Relaxed structures: amorphous SiO2/HfO2 with an oxide layer of 75% Mg and 25% In

Each slab has the added oxide between SiO2 below and HfO2 above. Learned potentials melted, quenched and relaxed it. DFT then relaxed only its middle, for up to 12 steps.

A slab (Hf24In2Mg6O105Si24), relaxed in r2SCAN:
161
Lattice="10.5 0 0 0 10.5 0 0 0 28" pbc="T T F"
O 6.974 1.133 5.02
O 1.548 0.157 5.245
O 4.211 0.313 5.201
O 9.504 0.503 5.21
O 8.792 3.213 5.21
Si 8.408 1.641 5.609
O 10.424 8.464 5.738
Si 5.689 0.572 5.871
Si 2.854 0.858 5.917
O 9.564 5.928 5.858
Si 0.152 10.073 5.904
O 3.076 2.492 5.992
O 7.142 5.053 6.137
Si 8.686 4.574 6.155
O 6.045 9.573 6.365
Si 9.586 7.378 6.635
O 8.088 7.968 6.735
O 4.683 4.481 6.754
O 5.433 1.809 6.908
Si 4.251 2.934 7.053
O 8.391 1.663 7.244
Si 5.97 5.375 7.201
O 5.741 6.997 7.28
Si 6.633 8.383 7.278
O 2.651 0.529 7.527
O 0.215 10.229 7.539
O 0.504 2.255 7.582
O 9.149 4.119 7.649
Si 9.465 2.589 8.046
Si 1.196 0.878 8.161
O 10.138 7.206 8.169
O 3.826 2.789 8.593
O 6.43 4.784 8.637
O 6.766 9.087 8.72
Mg 8.095 4.93 9.471
O 8.594 0.166 9.64
O 9.227 2.634 9.692
O 1.174 0.837 9.752
Si 10.117 7.241 9.83
Si 7.737 9.318 9.944
Si 4.211 2.734 10.173
O 5.167 1.396 10.255
O 8.783 8.148 10.264
O 9.726 5.755 10.354
O 4.654 6.63 10.642
O 0.895 7.943 10.554
Si 8.797 1.344 10.715
O 5.025 3.958 10.832
O 2.893 2.651 11.102
O 7.178 5.429 11.131
O 6.728 9.722 11.136
In 0.953 2.46 11.219
Si 5.558 5.432 11.244
Mg 0.928 9.847 11.216
Si 6.104 0.714 11.374
O 7.433 1.683 11.52
O 2.907 9.661 11.523
O 10.028 0.967 11.668
In 3.104 7.461 11.673
Mg 8.829 5.279 12.144
O 10.059 3.681 12.429
O 5.166 0.473 12.644
O 2.304 5.856 12.682
Si 3.839 10.057 12.805
O 5.342 5.636 12.905
O 4.122 8.571 13.386
O 0.849 9.798 13.514
O 1.093 2.014 13.607
O 3.127 0.486 13.95
Si 0.067 3.26 13.925
O 7.85 5.305 13.899
Si 1.551 0.564 14.211
Si 2.351 5.245 14.151
Si 6.291 5.67 14.176
O 3.444 3.986 14.4
O 0.923 4.494 14.501
O 6.907 9.398 14.727
O 9.438 2.78 14.991
Mg 5.181 8.599 14.961
Mg 0.314 8.882 15.138
O 5.893 4.404 15.215
O 6.025 6.873 15.216
O 5.44 1.981 15.307
Si 4.625 3.362 15.291
O 2.524 6.414 15.261
O 9.228 7.699 15.28
Mg 7.93 4.033 15.399
Si 8.184 8.982 15.514
O 9.324 10.187 15.634
O 1.338 0.543 15.839
Hf 9.366 1.456 16.772
O 3.93 3.159 16.846
O 7.818 5.588 16.93
O 0.8 8.167 16.95
O 4.446 8.285 16.89
O 7.744 2.884 16.97
O 7.688 8.326 17.041
O 4.171 0.487 17.13
O 0.589 5.584 17.063
O 7.574 0.467 17.165
O 0.634 2.605 17.199
O 4.231 5.755 17.24
Hf 2.386 6.648 17.237
Hf 5.925 1.523 17.271
Hf 2.447 1.573 17.323
Hf 5.977 6.747 17.328
Hf 9.474 6.768 17.269
O 9.699 0.049 18.354
Hf 4.197 9.43 18.512
O 2.25 0.031 18.592
Hf 0.59 4.099 18.582
Hf 7.77 4.141 18.6
Hf 4.186 4.261 18.632
Hf 0.699 9.273 18.635
Hf 7.684 9.566 18.644
O 2.361 5.22 18.768
O 6.043 5.267 18.801
O 5.9 0.023 18.869
O 5.847 2.751 18.918
O 9.418 5.307 18.851
O 2.54 2.713 19.025
O 9.371 2.753 19.044
O 2.514 7.982 18.965
O 6.007 8.002 19.001
O 9.457 7.991 18.978
O 0.7 3.866 20.69
O 4.192 3.866 20.687
O 7.703 3.864 20.689
O 0.699 9.115 20.682
O 4.196 9.114 20.681
O 7.704 9.114 20.683
O 0.697 1.338 20.884
O 4.194 1.337 20.881
O 7.7 1.337 20.879
O 0.695 6.585 20.882
O 4.198 6.586 20.882
O 7.696 6.585 20.878
Hf 2.446 2.453 21.173
Hf 5.947 2.451 21.166
Hf 9.448 2.455 21.171
Hf 2.446 7.7 21.164
Hf 5.948 7.701 21.166
Hf 9.447 7.702 21.164
Hf 0.696 5.115 22.275
Hf 4.195 5.115 22.273
Hf 7.697 5.117 22.272
Hf 0.697 10.363 22.27
Hf 4.196 10.362 22.268
Hf 7.699 10.366 22.268
O 2.449 3.819 22.649
O 5.944 3.82 22.637
O 9.452 3.82 22.648
O 2.449 9.066 22.638
O 5.948 9.069 22.637
O 9.45 9.069 22.64
O 2.446 1.008 22.699
O 5.947 1.01 22.691
O 9.446 1.012 22.698
O 2.445 6.262 22.696
O 5.948 6.262 22.699
O 9.443 6.264 22.696

A slab (Hf24In2Mg6O105Si24), relaxed in r2SCAN:
161
Lattice="10.5 0 0 0 10.5 0 0 0 28" pbc="T T F"
O 3.003 5.303 5.179
O 2.218 7.992 5.213
O 0.328 6.162 5.412
O 0.389 10.054 5.449
O 3.007 0.001 5.742
O 3.948 2.685 5.733
Si 1.937 6.441 5.717
O 8.006 0.011 5.87
O 9.13 8.247 5.938
Si 4.059 4.326 6.025
O 5.602 4.932 5.959
Si 1.809 9.397 5.975
O 8.254 5.712 6.177
Si 9.46 9.825 6.233
Si 9.542 6.713 6.29
Si 3.913 1.186 6.452
O 5.473 0.71 6.608
Si 6.841 5.403 6.957
Si 6.946 0.243 7.114
O 2.064 6.485 7.343
O 3.537 4.511 7.506
O 1.465 8.93 7.538
O 9.767 10.467 7.723
O 6.519 6.773 7.78
O 10.076 6.903 7.817
O 3.166 1.264 7.897
O 7.048 4.171 8.012
O 6.835 9.361 7.984
O 7.665 1.368 8.065
Si 1.074 7.456 8.178
Si 9.141 1.09 8.739
O 5.279 2.302 8.823
Si 6.793 7.977 8.839
O 1.113 4.578 8.949
Si 2.756 4.649 8.914
O 10.055 2.446 8.975
Si 3.762 1.874 9.287
Si 6.383 3.359 9.262
O 3.055 3.28 9.737
Si 10.43 3.813 9.704
O 3.32 5.93 9.731
O 8.124 7.371 9.654
O 1.107 7.521 9.752
O 9.262 4.904 9.988
O 9.514 0.535 10.242
O 5.628 4.435 10.228
O 5.888 8.302 10.163
O 7.413 2.627 10.312
O 3.635 0.891 10.485
Si 8.629 6.234 10.673
O 6.985 0.049 10.921
O 0.269 3.013 11.147
Si 3.166 6.416 11.275
Si 7.287 1.516 11.505
Si 10.094 1.476 11.46
Si 6.219 9.228 11.498
O 7.367 5.638 11.649
Mg 0.821 7.62 11.633
Si 5.793 5.123 11.657
O 2.881 7.964 11.792
O 1.899 5.702 11.948
O 4.678 6.235 11.87
O 9.523 6.744 11.912
Mg 2.763 1.213 12.087
O 4.837 9.665 12.168
O 0.756 0.77 12.287
O 8.717 1.72 12.289
O 6.154 1.818 12.59
Mg 1.269 4.046 12.619
O 7.093 8.589 12.72
Si 3.637 8.908 12.935
O 5.723 4.302 13.039
O 0.157 8.819 13.105
O 2.561 2.777 13.241
O 2.559 10.092 13.187
Mg 8.887 8.086 13.298
In 8.41 5.088 13.577
O 10.138 4.049 13.676
Si 6.074 2.891 13.811
Si 0.79 10.175 13.758
O 4.24 8.125 14.201
O 9.988 0.603 14.412
O 7.573 3.228 14.369
O 7.934 6.766 14.591
O 4.94 2.397 14.79
In 6.175 7.995 14.837
Hf 9.616 2.535 14.976
Hf 2.956 2.55 15.175
O 1.451 9.917 15.254
O 0.971 2.367 15.625
O 3.075 4.046 16.415
O 9.28 4.086 16.432
O 6.541 9.345 16.414
O 6.012 6.803 16.675
Hf 0.69 0.354 16.782
O 2.887 1.295 16.823
O 9.366 1.576 16.839
O 6.151 4.331 16.874
O 9.527 9.582 16.893
O 6.231 1.444 17.022
O 2.699 6.633 16.952
O 9.665 6.667 16.958
Hf 7.911 5.49 17.131
Hf 4.403 5.455 17.235
Hf 7.837 0.207 17.337
Mg 4.575 0.427 17.318
Mg 0.912 5.708 17.27
O 4.348 9.193 18.099
O 1.2 9.329 18.059
O 0.95 4.043 18.288
Hf 9.7 8.124 18.31
Hf 6.121 8.162 18.292
Hf 2.645 2.803 18.366
Hf 6.156 2.912 18.392
Hf 9.684 3.005 18.35
Hf 2.671 8.045 18.381
O 7.984 4.145 18.64
O 0.87 1.544 18.709
O 4.3 4.083 18.66
O 7.824 6.819 18.72
O 7.763 9.332 18.748
O 4.511 6.764 18.841
O 4.406 1.607 18.898
O 7.934 1.601 18.894
O 0.89 6.919 18.886
O 2.65 2.735 20.495
O 6.147 2.736 20.491
O 9.648 2.737 20.492
O 2.65 7.983 20.478
O 6.154 7.986 20.477
O 9.657 7.983 20.476
O 2.651 0.208 20.682
O 6.15 0.21 20.686
O 9.653 0.21 20.68
O 2.653 5.453 20.678
O 6.152 5.456 20.67
O 9.652 5.456 20.675
Hf 0.902 1.324 20.974
Hf 4.401 1.325 20.978
Hf 7.902 1.325 20.975
Hf 0.903 6.571 20.958
Hf 4.402 6.572 20.957
Hf 7.902 6.574 20.956
Hf 2.652 3.988 22.076
Hf 6.151 3.992 22.071
Hf 9.65 3.989 22.074
Hf 2.651 9.232 22.066
Hf 6.152 9.234 22.067
Hf 9.653 9.232 22.063
O 0.897 2.69 22.448
O 7.899 2.695 22.447
O 0.901 7.935 22.434
O 4.405 7.94 22.429
O 7.904 7.941 22.429
O 4.403 2.693 22.451
O 0.902 5.133 22.492
O 4.403 5.138 22.492
O 7.899 5.139 22.49
O 0.902 10.377 22.495
O 4.398 10.38 22.501
O 7.905 10.381 22.496

A slab (Hf24In2Mg6O105Si24), relaxed in r2SCAN:
161
Lattice="10.5 0 0 0 10.5 0 0 0 28" pbc="T T F"
O 7.656 1.917 5.226
O 2.867 2.865 5.191
O 5.545 3.432 5.158
O 0.218 3.483 5.153
O 0.972 0.906 5.289
O 0.403 8.743 5.346
O 8.999 10.304 5.346
O 10.279 6.094 5.463
O 8.203 4.44 5.562
Si 1.363 2.436 5.68
Si 7.058 3.302 5.774
Si 9.795 4.607 5.913
O 2.228 7.192 5.876
Si 0.024 10.211 5.868
Si 4.264 2.882 6.037
Si 7.805 0.562 6.091
Si 0.621 7.326 6.086
O 6.435 10.212 6.087
O 4.045 9.175 6.336
O 4.459 1.349 6.566
Si 3.308 7.849 6.885
Si 5.028 10.358 6.869
O 4.31 6.599 7.175
O 1.403 2.57 7.301
O 6.815 3.069 7.345
O 4.238 3.925 7.294
O 10.083 4.404 7.525
O 0.079 10.281 7.505
O 8.265 0.832 7.636
O 2.075 5.135 7.706
O 0.199 7.421 7.671
Si 3.682 5.298 7.928
Si 1.043 3.939 8.101
O 2.537 8.238 8.274
O 5.268 10.115 8.448
Si 9.358 0.05 8.557
O 8.116 9.312 8.849
Si 6.972 3.45 8.909
Si 1.116 7.773 8.956
O 6.638 5.051 9.068
Si 6.528 9.328 9.261
O 4.19 5.623 9.465
O 8.435 3.27 9.605
O 6.084 7.749 9.645
O 6.034 2.367 9.725
O 1.131 3.673 9.685
O 0.365 9.028 9.697
Si 5.704 6.115 9.874
O 9.716 0.676 9.99
O 1.278 6.653 10.029
O 6.51 10.24 10.662
Si 10.222 9.892 10.892
Si 6.258 1.398 11.039
Si 8.645 3.139 11.221
Si 1.181 3.432 11.313
O 5.877 5.804 11.47
O 7.637 1.95 11.736
O 10.164 2.916 11.669
O 9.103 9.189 11.747
O 2.303 2.415 11.774
Mg 1.507 6.631 11.85
O 1.014 10.337 11.832
O 8.177 4.54 11.9
Mg 3.218 0.825 12.038
O 5.017 1.359 12.01
O 1.532 4.755 12.208
Mg 7.111 8.939 12.166
Si 7.135 5.58 12.532
O 3.33 6.824 12.773
O 7.754 7.031 12.804
O 0.672 7.934 13.06
Si 1.254 9.411 13.144
Mg 3.215 4.854 13.183
O 5.349 8.717 13.229
O 2.902 9.47 13.2
Si 3.876 8.129 13.547
Mg 9.158 8.2 13.53
O 6.542 4.879 13.917
O 7.773 9.739 13.898
O 0.611 10.163 14.425
O 5.473 0.986 14.945
O 4.093 4.493 14.905
Hf 6.251 9.689 14.979
In 5.544 2.96 15.089
O 3.907 7.775 15.144
In 5.513 6.155 15.258
O 9.66 8.189 15.495
O 6.781 7.746 15.569
Si 0.235 9.361 15.777
O 1.573 8.994 16.607
O 7.243 2.666 16.9
O 7.133 5.738 16.929
O 7.287 9.872 16.886
O 10.023 10.293 16.887
O 2.117 2.682 17.035
O 4.645 2.843 17.033
O 2.02 6.116 17.026
Hf 8.255 7.557 16.977
O 9.627 5.972 17.109
O 4.538 6.142 17.144
O 4.386 9.652 17.127
O 9.758 2.665 17.184
Hf 3.239 7.847 17.31
Mg 3.368 1.056 17.437
Hf 3.149 4.376 17.388
Hf 8.453 1.02 17.48
Hf 8.505 4.295 17.569
Hf 0.611 6.18 18.548
O 1.78 0.729 18.626
Hf 0.752 2.559 18.558
Hf 5.85 2.628 18.634
O 6.977 7.844 18.553
Hf 0.639 9.612 18.649
Hf 5.813 9.675 18.564
Hf 5.882 6.088 18.668
O 9.723 7.971 18.796
O 7.04 0.922 18.884
O 1.732 4.395 18.851
O 1.834 7.93 18.857
O 7.041 4.323 18.986
O 4.507 7.87 19.036
O 9.724 0.863 19.095
O 4.559 0.953 19.051
O 4.452 4.396 19.055
O 9.758 4.414 19.118
O 0.388 2.647 20.72
O 5.636 2.646 20.718
O 0.389 6.148 20.721
O 5.639 6.148 20.721
O 0.388 9.647 20.72
O 5.639 9.647 20.721
O 3.11 2.645 20.915
O 8.36 2.645 20.914
O 3.11 6.143 20.915
O 8.361 6.144 20.916
O 3.111 9.643 20.916
O 8.36 9.644 20.916
Hf 4.223 0.894 21.203
Hf 9.474 0.894 21.203
Hf 4.224 4.394 21.203
Hf 9.475 4.394 21.204
Hf 4.225 7.894 21.205
Hf 9.474 7.895 21.204
Hf 1.638 2.643 22.304
Hf 6.887 2.643 22.304
Hf 1.638 6.142 22.306
Hf 6.889 6.142 22.305
Hf 1.639 9.641 22.305
Hf 6.888 9.642 22.304
O 0.342 0.896 22.677
O 2.784 0.892 22.726
O 5.592 0.898 22.677
O 8.034 0.892 22.726
O 0.342 4.396 22.678
O 2.784 4.393 22.729
O 5.593 4.396 22.676
O 8.034 4.392 22.728
O 0.342 7.898 22.68
O 2.783 7.89 22.728
O 5.591 7.897 22.679
O 8.033 7.892 22.728

A slab (Hf24In2Mg6O105Si24), relaxed in r2SCAN:
161
Lattice="10.5 0 0 0 10.5 0 0 0 28" pbc="T T F"
O 1.528 5.65 5.146
O 10.086 7.745 5.245
O 2.357 2.89 5.347
O 7.409 8.107 5.334
O 4.692 8.739 5.287
O 2.846 0.21 5.395
O 0.362 1.265 5.421
O 3.949 4.829 5.771
Si 0.961 7.053 5.827
O 2.122 8.178 5.766
O 8.904 10.155 5.815
Si 1.901 1.433 5.909
Si 2.369 4.428 5.901
O 8.444 2.309 6.047
Si 8.849 8.543 5.967
Si 3.306 9.261 5.993
O 6.804 4.389 6.06
Si 5.981 8.136 6.097
Si 9.491 1.085 6.267
Si 5.364 5.053 6.541
O 5.612 6.641 6.58
Si 8.04 3.655 6.87
O 9.398 4.539 7.122
O 0.579 6.617 7.345
O 1.598 4.3 7.356
O 6.166 9.104 7.405
O 1.927 1.31 7.542
O 8.875 8.168 7.541
O 3.611 9.394 7.593
O 9.86 1.13 7.854
Si 0.256 5.11 7.86
O 5.057 4.369 7.972
O 7.438 3.297 8.347
Si 4.966 9.235 8.484
Si 0.757 1.27 8.659
Si 6.051 3.737 9.081
Si 9.139 7.937 9.165
O 5.12 0.06 9.384
O 0.301 5.059 9.441
O 4.806 7.951 9.41
O 1.101 10.431 9.437
O 0.22 8.003 9.619
O 0.391 2.404 9.774
O 8.497 6.526 9.751
O 5.499 2.542 9.957
O 6.466 4.95 10.07
O 8.472 9.043 10.203
Si 4.642 1.231 10.427
Si 0.012 3.835 10.444
Si 1.113 9.157 10.384
O 3.117 1.634 10.509
O 3.171 6.263 10.6
Si 7.888 5.329 10.68
Si 3.883 7.654 10.729
O 8.949 4.09 10.827
O 2.613 8.771 10.822
O 1.017 3.906 11.68
Si 9.088 9.232 11.723
O 0.166 9.652 11.662
O 5.178 0.699 11.881
Mg 1.923 2.131 11.852
Mg 2.117 5.519 11.927
O 4.996 7.848 11.95
O 7.434 5.522 12.285
O 9.144 7.742 12.447
Mg 6.065 9.534 12.375
O 8.091 10.151 12.58
O 3.724 5.21 13.024
Mg 5.419 6.289 13.131
O 1.028 6.596 13.321
O 2.3 1.087 13.46
Si 9.981 7.061 13.628
Si 8.02 4.741 13.652
In 4.402 1.027 13.841
O 8.342 3.19 13.774
Mg 8.371 1.171 13.925
O 9.23 5.719 14.123
O 1.892 3.524 14.176
Si 3.335 4.249 14.24
O 5.273 9.667 14.189
O 4.494 3.134 14.383
O 6.47 1.394 14.459
O 6.709 4.913 14.641
O 3.378 7.986 14.612
O 10.234 0.739 14.916
O 5.904 7.279 14.91
O 10.298 8.026 14.918
Si 4.849 8.464 15.132
Hf 1.551 1.766 15.192
Hf 1.843 7.03 15.19
Hf 6.412 3.012 15.447
O 3.179 5.331 15.492
O 3.321 0.874 15.848
Mg 6.742 6.158 16.297
Hf 10.231 9.676 16.268
O 1.616 8.582 16.592
O 7.784 2.385 16.713
O 4.583 8.832 16.747
O 8.344 9.768 16.741
O 1.571 3.366 16.841
O 4.938 3.265 16.937
O 8.434 5.419 16.903
O 1.203 6.089 16.93
O 1.089 0.564 17.126
Hf 2.921 10.046 17.312
Hf 3.403 4.667 17.464
Hf 10.125 4.816 17.453
O 5.09 5.976 17.474
O 10.075 8.53 18.252
Hf 8.207 2.137 18.618
In 1.408 2.188 18.605
O 9.965 3.17 18.583
Hf 1.217 7.385 18.582
Hf 4.719 7.564 18.582
Hf 8.208 9.334 18.646
Hf 5.024 2.197 18.683
O 6.596 8.135 18.69
O 2.937 8.576 18.821
O 3.266 0.724 18.917
O 3.305 3.309 18.932
O 6.678 0.567 18.997
O 2.993 6.021 18.978
O 9.518 0.508 19.06
O 6.588 3.246 19.143
O 10.335 5.883 19.086
O 1.295 1.866 20.713
O 4.796 1.864 20.715
O 8.298 1.867 20.714
O 1.298 7.114 20.712
O 4.797 7.114 20.71
O 8.296 7.117 20.712
O 1.301 4.588 20.909
O 4.799 4.588 20.909
O 8.299 4.589 20.908
O 1.303 9.839 20.91
O 4.799 9.838 20.91
O 8.299 9.84 20.909
Hf 3.051 0.453 21.2
Hf 6.549 0.453 21.199
Hf 10.051 0.453 21.197
Hf 3.05 5.702 21.196
Hf 6.549 5.703 21.196
Hf 10.05 5.703 21.195
Hf 1.299 3.116 22.297
Hf 4.799 3.117 22.299
Hf 8.3 3.117 22.297
Hf 1.3 8.366 22.297
Hf 4.799 8.365 22.297
Hf 8.298 8.367 22.296
O 3.047 1.825 22.669
O 6.549 1.824 22.669
O 10.049 1.821 22.669
O 3.05 4.266 22.726
O 6.55 4.265 22.723
O 10.049 4.262 22.72
O 3.051 7.074 22.666
O 6.547 7.073 22.667
O 10.048 7.071 22.667
O 3.05 9.515 22.728
O 6.549 9.514 22.725
O 10.05 9.511 22.72

A slab (Hf24In2Mg6O105Si24), relaxed in r2SCAN:
161
Lattice="10.5 0 0 0 10.5 0 0 0 28" pbc="T T F"
O 2.196 9.582 5.15
O 3.457 1.497 5.29
O 4.907 9.695 5.309
O 2.229 6.995 5.435
O 3.56 4.339 5.533
O 10.252 8.343 5.666
Si 3.481 10.419 5.721
Si 1.383 8.343 5.869
O 7.583 8.795 5.92
Si 3.714 2.834 6.22
Si 2.72 5.62 6.199
O 10.402 2.577 6.43
Si 6.082 9.27 6.385
O 9.355 0.16 6.506
O 1.267 4.969 6.52
Si 9.071 9.065 6.577
O 5.261 2.635 6.74
O 6.335 0.138 7.201
Si 0.986 3.529 7.194
O 5.471 8.047 7.249
Si 9.438 1.567 7.286
O 2.467 2.821 7.316
O 7.912 2.169 7.439
O 3.667 6.087 7.446
O 3.37 10.364 7.361
O 1.453 8.596 7.475
Si 6.341 1.71 7.556
O 9.073 8.654 8.165
Si 4.519 7.212 8.258
Si 2.511 9.425 8.379
O 0.241 3.894 8.567
O 10.253 1.353 8.68
O 9.43 6.233 8.906
O 3.45 8.221 8.969
O 5.92 1.82 9.129
Si 8.732 7.614 9.298
O 5.035 6.289 9.45
O 7.192 7.297 9.434
Si 0.006 5.16 9.559
O 1.815 9.933 9.717
O 1.469 5.796 9.983
Mg 0.618 1.016 10.351
O 7.307 -0.001 10.514
Si 6.126 1.129 10.545
Si 6.243 6.515 10.489
O 9.088 8.395 10.691
O 6.785 4.984 10.785
Mg 2.444 8.451 10.874
O 9.839 4.736 10.978
O 4.793 0.46 11.122
Si 8.415 9.697 11.348
O 2.237 1.32 11.491
Si 2.165 5.901 11.484
O 3.457 6.845 11.483
O 6.477 2.298 11.652
O 9.755 0.129 11.765
O 6.104 7.424 11.785
Si 6.775 3.921 11.967
Si 3.47 0.477 12.093
O 0.071 2.503 12.13
O 1.134 7.133 12.089
Si 9.771 3.87 12.344
O 2.353 4.563 12.273
O 3.173 9.42 12.374
O 8.19 3.791 12.727
O 5.577 4.157 13.021
O 8.058 9.554 12.965
In 1.956 2.758 13.085
In 4.57 7.811 13.089
O 9.387 6.846 13.296
O 3.748 1.422 13.428
Si 9.501 10.215 13.382
Si 0.381 7.448 13.471
Mg 5.479 2.187 13.607
O 0.229 9.103 13.649
O 10.451 4.466 13.697
O 6.998 6.319 14.332
O 5.13 9.425 14.353
Si 8.49 6.768 14.648
O 9.664 0.685 14.652
O 4.186 6.44 14.682
O 1.177 6.842 14.776
Hf 5.589 5.09 14.886
O 1.937 3.303 15.217
O 5.984 2.933 15.275
O 8.872 8.12 15.438
O 2.584 9.331 15.376
Mg 0.775 10.015 15.352
Hf 0.541 4.874 15.505
Si 4.169 9.725 15.567
O 9.13 5.692 15.76
O 4.323 0.609 16.447
O 7.469 0.588 16.701
O 0.717 0.921 16.73
Hf 9.193 1.673 16.731
Hf 2.338 7.617 16.724
O 6.065 5.267 16.838
O 4.349 8.661 16.863
O 0.495 8.776 16.898
Hf 5.947 2.144 17.121
O 4.047 3.145 17.133
O 0.165 3.459 17.083
Hf 2.128 2.454 17.175
O 0.904 6.177 17.202
Hf 9.404 7.388 17.272
O 7.888 3.085 17.412
O 7.461 7.996 17.517
O 3.549 6.275 17.558
Mg 5.571 7.245 17.656
Hf 7.312 4.87 18.441
Hf 7.463 9.808 18.403
O 9.341 0.697 18.456
O 2.419 0.822 18.549
Hf 4.207 4.686 18.5
O 9.12 5.721 18.525
Hf 0.659 10.098 18.457
Hf 4.13 10.072 18.479
O 5.806 0.677 18.626
Mg 0.471 4.867 18.607
O 2.325 8.67 18.707
O 2.236 3.724 18.829
O 5.842 3.345 18.921
O 9.431 8.701 18.928
O 5.671 8.74 19.022
O 5.77 5.933 19.156
O 0.537 4.553 20.585
O 4.036 4.551 20.587
O 7.538 4.553 20.586
O 0.537 9.801 20.568
O 4.033 9.8 20.567
O 7.535 9.8 20.569
O 0.538 2.03 20.776
O 4.041 2.027 20.776
O 7.54 2.029 20.777
O 0.537 7.274 20.768
O 4.038 7.275 20.77
O 7.538 7.274 20.769
Hf 2.29 3.143 21.072
Hf 5.789 3.143 21.073
Hf 9.289 3.145 21.072
Hf 2.288 8.392 21.052
Hf 5.788 8.391 21.052
Hf 9.288 8.39 21.052
Hf 0.539 0.554 22.155
Hf 4.039 0.553 22.155
Hf 7.54 0.554 22.156
Hf 0.537 5.811 22.165
Hf 4.037 5.812 22.166
Hf 7.537 5.811 22.166
O 2.286 4.519 22.541
O 5.788 4.519 22.54
O 9.286 4.519 22.541
O 2.289 9.766 22.52
O 5.787 9.766 22.519
O 9.291 9.764 22.52
O 2.289 1.704 22.592
O 5.791 1.704 22.594
O 9.289 1.703 22.594
O 2.287 6.96 22.585
O 5.787 6.961 22.587
O 9.287 6.96 22.587

A slab (Hf24In2Mg6O105Si24), relaxed in r2SCAN:
161
Lattice="10.5 0 0 0 10.5 0 0 0 29" pbc="T T F"
O 2.8 1.732 5.491
O 3.78 4.45 5.584
O 2.109 9.531 5.724
O 5.702 6.305 5.839
O 2.849 6.98 5.916
Si 4.111 5.93 6.235
Si 3.501 2.99 6.274
O 8.087 7.658 6.31
Si 2.239 0.499 6.422
O 0.204 7.961 6.622
Si 1.842 8.138 6.565
O 8.111 5.045 6.712
Si 7.133 6.383 6.712
O 0.777 1.049 6.849
O 4.866 2.257 6.764
O 9.102 10.183 6.827
O 8.94 2.442 7.137
Si 9.228 8.556 7.079
Si 9.775 1.052 7.436
O 2.535 3.349 7.538
O 3.264 0.193 7.703
Si 8.142 3.76 7.737
O 4.159 5.885 7.859
O 6.579 3.515 8.015
O 2.259 8.384 8.134
Si 5.511 2.351 8.238
O 6.653 6.576 8.254
O 4.837 8.443 8.268
Si 3.508 9.333 8.597
Si 5.133 6.892 8.702
O 8.918 8.432 8.67
O 6.283 1.079 8.884
O 9.939 0.973 9.056
Si 2.794 3.078 9.107
O 8.663 4.085 9.248
O 4.367 2.756 9.307
O 1.907 1.744 9.598
Si 10.019 8.528 9.937
O 0.761 9.624 9.863
Si 0.682 0.754 10.027
O 3.484 9.868 10.105
O 4.892 6.819 10.241
O 2.489 4.171 10.274
Si 6.573 1.153 10.518
O 0.168 7.107 10.45
O 6.966 2.664 10.631
Si 7.979 3.894 10.703
O 9.205 8.931 11.236
O 5.132 1.054 11.308
O 7.458 0.164 11.426
O 7.109 5.084 11.364
O 0.158 1.121 11.508
Si 4.032 10.393 11.496
O 9.107 3.404 11.712
Si 2.188 4.394 11.869
Mg 5.444 7.527 11.865
Si 0.668 7.005 12.013
O 1.916 5.971 12.099
Si 10.237 2.457 12.323
O 0.978 3.452 12.308
Si 8.138 9.439 12.298
O 4.377 9.105 12.395
O 3.042 0.691 12.538
O 1.28 8.442 12.475
O 7.136 8.214 12.604
Mg 4.295 2.405 12.736
Si 6.265 4.82 12.788
O 5.072 5.946 12.888
O 3.263 4.024 13.018
O 5.875 3.323 13.097
O 10.116 6.514 13.148
Hf 2.569 9.356 13.527
O 9.716 1.899 13.74
Mg 8.285 6.989 13.675
O 8.943 9.631 13.715
O 7.297 5.358 13.904
In 3.733 5.715 14.466
O 3.293 7.916 14.678
O 1.576 9.943 15.133
Si 9.621 2.63 15.217
O 0.371 3.633 15.227
In 0.077 5.638 15.172
Hf 9.958 9.841 15.447
O 8.261 3.372 15.591
O 8.721 6.39 15.59
O 2.013 5.99 15.848
Hf 7.196 5.023 15.941
O 5.193 5.423 15.865
O 0.179 8.005 16.101
O 9.694 1.283 16.174
Hf 2.197 8.221 16.385
O 8.398 9.469 16.645
Mg 8.649 7.546 17.156
O 6.998 6.528 17.508
O 3.581 7.034 17.61
O 3.096 9.532 17.562
O 6.516 4.029 17.654
O 0.162 4.838 17.751
O 0.182 10.152 17.832
O 3.545 4.397 17.917
Hf 8.677 0.508 18.007
Hf 1.948 5.636 18.002
O 6.676 0.974 18.109
Hf 5.218 5.81 18.06
O 3.852 1.462 18.179
Mg 1.98 0.569 18.274
O 1.513 7.52 18.701
O 8.928 2.382 18.776
Si 5.242 0.935 18.854
O 1.554 2.327 19.105
O 9.027 7.627 19.066
Hf 10.435 3.633 19.319
Hf 3.586 8.529 19.265
Hf 3.44 3.122 19.415
Hf 7.099 3.339 19.363
O 5.263 7.388 19.447
Hf 0.04 8.831 19.395
O 5.004 10.059 19.683
O 5.402 4.726 19.846
Mg 7.199 7.497 19.835
O 8.92 10.191 19.806
O 5.374 2.188 19.904
O 8.678 4.638 19.894
O 1.825 4.759 19.854
O 1.907 9.864 19.904
O 0.053 3.528 21.485
O 3.553 3.527 21.481
O 7.053 3.526 21.483
O 0.052 8.777 21.481
O 3.554 8.775 21.482
O 7.053 8.776 21.483
O 0.053 0.804 21.679
O 3.554 0.803 21.678
O 7.054 0.804 21.679
O 0.055 6.055 21.675
O 3.554 6.054 21.68
O 7.055 6.053 21.679
Hf 1.803 4.941 21.967
Hf 5.303 4.941 21.967
Hf 8.804 4.941 21.966
Hf 1.802 10.191 21.964
Hf 5.304 10.19 21.966
Hf 8.802 10.192 21.966
Hf 0.054 2.277 23.067
Hf 3.554 2.277 23.065
Hf 7.053 2.278 23.067
Hf 0.054 7.526 23.065
Hf 3.554 7.527 23.066
Hf 7.055 7.526 23.066
O 1.807 3.571 23.439
O 5.3 3.571 23.44
O 8.8 3.573 23.441
O 1.802 8.821 23.437
O 5.303 8.821 23.439
O 8.802 8.821 23.439
O 1.803 1.13 23.489
O 5.303 1.131 23.491
O 8.804 1.132 23.491
O 1.802 6.381 23.491
O 5.304 6.381 23.491
O 8.806 6.38 23.491
